Relaxed structures: Fm-3m RbBr(110) on P21/c TaON(100)

3 cells of RbBr(110) on 4 of TaON(100), with [1-10] along [010]; the film is strained by +3.8% and +0.6% in the plane and −2.6% along its normal. The learned potential PET-MAD placed the film on the substrate, for up to three pairs of terminations. DFT then relaxed up to 6 Å on each side of the interface, with the rest of the substrate held and the rest of the film rigid, and the same atoms of each slab alone.

The interface (24 Br, 64 N, 64 O, 24 Rb and 64 Ta atoms), relaxed in r2SCAN+rVV10:
240
Lattice="5.0313 0 0 0 20.6956 0 0 0 50.4" pbc="T T F"
O 1.169 0.209 6.781
O 1.349 2.797 6.781
O 1.169 5.383 6.781
O 1.349 7.971 6.781
O 1.169 10.557 6.781
O 1.349 13.145 6.781
O 1.169 15.731 6.781
O 1.349 18.319 6.781
Ta 2.158 1.402 7.923
Ta 0.357 3.987 7.926
Ta 2.158 6.575 7.923
Ta 0.357 9.161 7.926
Ta 2.158 11.749 7.923
Ta 0.357 14.335 7.926
Ta 2.158 16.923 7.923
Ta 0.357 19.509 7.926
N 3.767 0.172 8.514
N 3.779 2.757 8.516
N 3.767 5.346 8.514
N 3.779 7.931 8.516
N 3.767 10.519 8.514
N 3.779 13.105 8.516
N 3.767 15.693 8.514
N 3.779 18.279 8.516
N 1.295 0.059 9.268
N 1.22 2.645 9.269
N 1.295 5.233 9.268
N 1.22 7.819 9.269
N 1.295 10.406 9.268
N 1.22 12.993 9.269
N 1.295 15.58 9.268
N 1.22 18.166 9.269
Ta 4.754 1.399 9.883
Ta 2.793 3.986 9.881
Ta 4.754 6.573 9.883
Ta 2.793 9.16 9.881
Ta 4.754 11.747 9.883
Ta 2.793 14.334 9.881
Ta 4.754 16.921 9.883
Ta 2.793 19.508 9.881
O 3.395 2.288 11.009
O 4.152 4.875 11.008
O 3.395 7.462 11.009
O 4.152 10.049 11.008
O 3.395 12.636 11.009
O 4.152 15.223 11.008
O 3.395 17.81 11.009
O 4.152 20.397 11.008
O 0.858 1.373 11.662
O 1.659 3.96 11.66
O 0.858 6.547 11.662
O 1.659 9.134 11.66
O 0.858 11.721 11.662
O 1.659 14.308 11.66
O 0.858 16.895 11.662
O 1.659 19.482 11.66
Ta 2.291 2.242 12.765
Ta 0.225 4.829 12.765
Ta 2.291 7.416 12.765
Ta 0.225 10.003 12.765
Ta 2.291 12.59 12.765
Ta 0.225 15.177 12.765
Ta 2.291 17.764 12.765
Ta 0.225 20.351 12.765
N 3.742 0.995 13.497
N 3.805 3.582 13.497
N 3.742 6.169 13.497
N 3.805 8.756 13.497
N 3.742 11.343 13.497
N 3.805 13.93 13.497
N 3.742 16.517 13.497
N 3.805 19.104 13.497
N 1.29 0.886 14.056
N 1.226 3.473 14.056
N 1.29 6.06 14.056
N 1.226 8.647 14.056
N 1.29 11.234 14.056
N 1.226 13.821 14.056
N 1.29 16.408 14.056
N 1.226 18.995 14.056
Ta 4.807 2.226 14.787
Ta 2.74 4.813 14.787
Ta 4.807 7.4 14.787
Ta 2.74 9.987 14.787
Ta 4.807 12.574 14.787
Ta 2.74 15.161 14.787
Ta 4.807 17.748 14.787
Ta 2.74 20.335 14.787
O 4.168 0.496 15.911
O 3.379 3.083 15.911
O 4.168 5.67 15.911
O 3.379 8.257 15.911
O 4.168 10.844 15.911
O 3.379 13.431 15.911
O 4.168 16.018 15.911
O 3.379 18.605 15.911
O 0.864 2.208 16.529
O 1.652 4.795 16.529
O 0.864 7.382 16.529
O 1.652 9.969 16.529
O 0.864 12.556 16.529
O 1.652 15.143 16.529
O 0.864 17.73 16.529
O 1.652 20.317 16.529
Ta 0.225 0.478 17.653
Ta 2.291 3.065 17.653
Ta 0.225 5.652 17.653
Ta 2.291 8.239 17.653
Ta 0.225 10.826 17.653
Ta 2.291 13.413 17.653
Ta 0.225 16 17.653
Ta 2.291 18.587 17.653
N 3.742 1.818 18.385
N 3.805 4.405 18.385
N 3.742 6.992 18.385
N 3.805 9.579 18.385
N 3.742 12.166 18.385
N 3.805 14.753 18.385
N 3.742 17.34 18.385
N 3.805 19.927 18.385
N 1.29 1.709 18.944
N 1.226 4.296 18.944
N 1.29 6.883 18.944
N 1.226 9.47 18.944
N 1.29 12.057 18.944
N 1.226 14.644 18.944
N 1.29 17.231 18.944
N 1.226 19.818 18.944
Ta 2.74 0.463 19.675
Ta 4.807 3.049 19.675
Ta 2.74 5.636 19.675
Ta 4.807 8.223 19.675
Ta 2.74 10.81 19.675
Ta 4.807 13.397 19.675
Ta 2.74 15.984 19.675
Ta 4.807 18.571 19.675
O 4.16 1.318 20.793
O 3.353 3.898 20.784
O 4.171 6.499 20.787
O 3.381 9.084 20.789
O 4.187 11.67 20.798
O 3.386 14.252 20.791
O 4.187 16.836 20.777
O 3.365 19.438 20.792
O 1.61 0.437 21.427
O 0.842 3.021 21.434
O 1.633 5.603 21.425
O 0.89 8.198 21.417
O 1.669 10.782 21.445
O 0.903 13.364 21.433
O 1.659 15.958 21.421
O 0.863 18.544 21.428
Ta 2.227 3.883 22.543
Ta 0.263 6.49 22.532
Ta 0.262 16.816 22.533
Ta 2.221 19.431 22.542
Ta 0.224 1.298 22.564
Ta 2.281 9.07 22.559
Ta 0.303 11.659 22.567
Ta 2.283 14.227 22.557
N 3.791 5.23 23.138
N 3.705 18.16 23.133
N 3.723 0.087 23.206
N 3.676 2.625 23.183
N 3.789 7.839 23.179
N 3.88 10.385 23.197
N 3.816 13.015 23.207
N 3.832 15.574 23.163
N 1.229 2.551 23.901
N 1.224 5.134 23.937
N 1.308 7.713 23.854
N 1.339 12.889 23.935
N 1.249 15.487 23.855
N 1.237 18.075 23.943
N 1.173 20.646 23.9
N 1.307 10.309 23.951
Ta 4.65 3.905 24.453
Ta 2.869 6.52 24.467
Ta 2.937 11.68 24.49
Ta 2.839 16.84 24.457
Ta 4.622 19.448 24.465
Ta 2.799 1.343 24.633
Ta 4.746 9.069 24.601
Ta 4.721 14.311 24.601
O 3.84 7.618 25.646
O 3.559 15.418 25.608
O 3.914 2.5 25.656
O 3.648 5.048 25.652
O 3.731 10.266 25.702
O 3.898 12.817 25.706
O 3.84 17.986 25.652
O 3.671 20.542 25.695
Br 1.375 1.369 27.076
Br 1.209 8.445 27.083
Br 1.046 14.932 27.099
Rb 1.29 4.864 27.443
Rb 0.86 11.668 27.391
Rb 1.427 18.623 27.387
Rb 3.841 1.348 29.355
Rb 3.706 8.29 29.366
Rb 3.616 15.107 29.373
Br 3.759 4.81 29.62
Br 3.569 11.694 29.636
Br 3.824 18.584 29.598
Br 1.198 1.346 31.874
Rb 1.198 4.796 31.874
Br 1.198 8.245 31.874
Rb 1.198 11.694 31.874
Br 1.198 15.144 31.874
Rb 1.198 18.593 31.874
Rb 3.714 1.346 34.236
Br 3.714 4.796 34.236
Rb 3.714 8.245 34.236
Br 3.714 11.694 34.236
Rb 3.714 15.144 34.236
Br 3.714 18.593 34.236
Br 1.198 1.346 36.598
Rb 1.198 4.796 36.598
Br 1.198 8.245 36.598
Rb 1.198 11.694 36.598
Br 1.198 15.144 36.598
Rb 1.198 18.593 36.598
Rb 3.714 1.346 38.96
Br 3.714 4.796 38.96
Rb 3.714 8.245 38.96
Br 3.714 11.694 38.96
Rb 3.714 15.144 38.96
Br 3.714 18.593 38.96
Br 1.198 1.351 41.38
Rb 1.203 4.8 41.367
Br 1.198 8.249 41.38
Rb 1.203 11.698 41.367
Br 1.198 15.148 41.38
Rb 1.203 18.597 41.367
Rb 3.714 1.345 43.605
Br 3.719 4.796 43.616
Rb 3.714 8.244 43.605
Br 3.719 11.695 43.616
Rb 3.714 15.142 43.605
Br 3.719 18.593 43.616

The strained slab of Fm-3m RbBr(110) alone (24 Br and 24 Rb atoms), relaxed in r2SCAN+rVV10:
48
Lattice="5.0313 0 0 0 20.6956 0 0 0 30.24" pbc="T T F"
Br 1.204 1.343 6.911
Rb 1.206 4.784 6.945
Br 1.204 8.238 6.911
Br 1.202 15.143 6.912
Rb 1.203 18.591 6.943
Rb 1.195 11.688 6.955
Rb 3.718 1.343 9.163
Br 3.72 4.795 9.178
Rb 3.725 8.242 9.162
Br 3.708 11.694 9.178
Rb 3.719 15.144 9.162
Br 3.717 18.591 9.177
Br 1.202 1.343 11.587
Rb 1.202 4.792 11.587
Br 1.202 8.241 11.587
Rb 1.202 11.69 11.587
Br 1.202 15.14 11.587
Rb 1.202 18.589 11.587
Rb 3.718 1.343 13.949
Br 3.718 4.792 13.949
Rb 3.718 8.241 13.949
Br 3.718 11.69 13.949
Rb 3.718 15.14 13.949
Br 3.718 18.589 13.949
Br 1.202 1.343 16.311
Rb 1.202 4.792 16.311
Br 1.202 8.241 16.311
Rb 1.202 11.69 16.311
Br 1.202 15.14 16.311
Rb 1.202 18.589 16.311
Rb 3.718 1.343 18.673
Br 3.718 4.792 18.673
Rb 3.718 8.241 18.673
Br 3.718 11.69 18.673
Rb 3.718 15.14 18.673
Br 3.718 18.589 18.673
Br 1.201 1.347 21.093
Rb 1.206 4.796 21.08
Br 1.201 8.245 21.093
Rb 1.206 11.694 21.08
Br 1.201 15.144 21.093
Rb 1.206 18.593 21.08
Rb 3.718 1.341 23.318
Br 3.723 4.793 23.329
Rb 3.718 8.24 23.318
Br 3.723 11.691 23.329
Rb 3.718 15.138 23.318
Br 3.723 18.59 23.329
